Relaxed structures from a DFT study of gaseous Se(NMe2)(OH); name: (dimethylamido)(hydroxo)selenium

They can include metastable forms and fragments. An ion may have rearranged or come apart. Learned potentials proposed many of the starting structures.

The neutral form of Se(NMe2)(OH) (2 C, 7 H, 1 N, 1 O and 1 Se atoms, singlet), relaxed in ωB97X-D3(BJ):
12
pbc="F F F"
Se 0.841 -1.372 1.05
C -1.304 -0.178 -0.247
N -0.183 0.044 0.654
C 0.506 1.306 0.413
H -0.987 -0.232 -1.298
H -1.81 -1.106 0.019
H -2.015 0.649 -0.15
H 1.291 1.441 1.157
H -0.211 2.128 0.502
H 0.958 1.345 -0.587
O 1.723 -1.702 -0.501
H 1.192 -2.323 -1.011

The cation of Se(NMe2)(OH) (2 C, 7 H, 1 N, 1 O and 1 Se atoms, charge +1, doublet), relaxed in ωB97X-D3(BJ):
12
pbc="F F F"
Se 0.777 -1.474 0.832
C -1.192 -0.722 -0.927
N -0.124 -0.231 -0.059
C 0.058 1.206 0.086
H -1.02 -0.353 -1.942
H -1.204 -1.814 -0.943
H -2.154 -0.355 -0.561
H 0.812 1.421 0.839
H -0.896 1.648 0.385
H 0.36 1.62 -0.879
O 1.843 -0.473 1.77
H 2.74 -0.472 1.399

The anion of Se(NMe2)(OH) (2 C, 7 H, 1 N, 1 O and 1 Se atoms, charge -1, doublet), relaxed in ωB97X-D3(BJ):
12
pbc="F F F"
Se 0.879 -1.425 0.544
C -1.567 -0.053 -0.178
N -0.354 0.116 0.581
C 0.258 1.392 0.31
H -1.407 0.022 -1.272
H -1.994 -1.037 0.027
H -2.31 0.716 0.093
H 1.185 1.48 0.881
H -0.413 2.22 0.595
H 0.509 1.531 -0.76
O 2.202 -2.741 -0.409
H 3.011 -2.221 -0.412
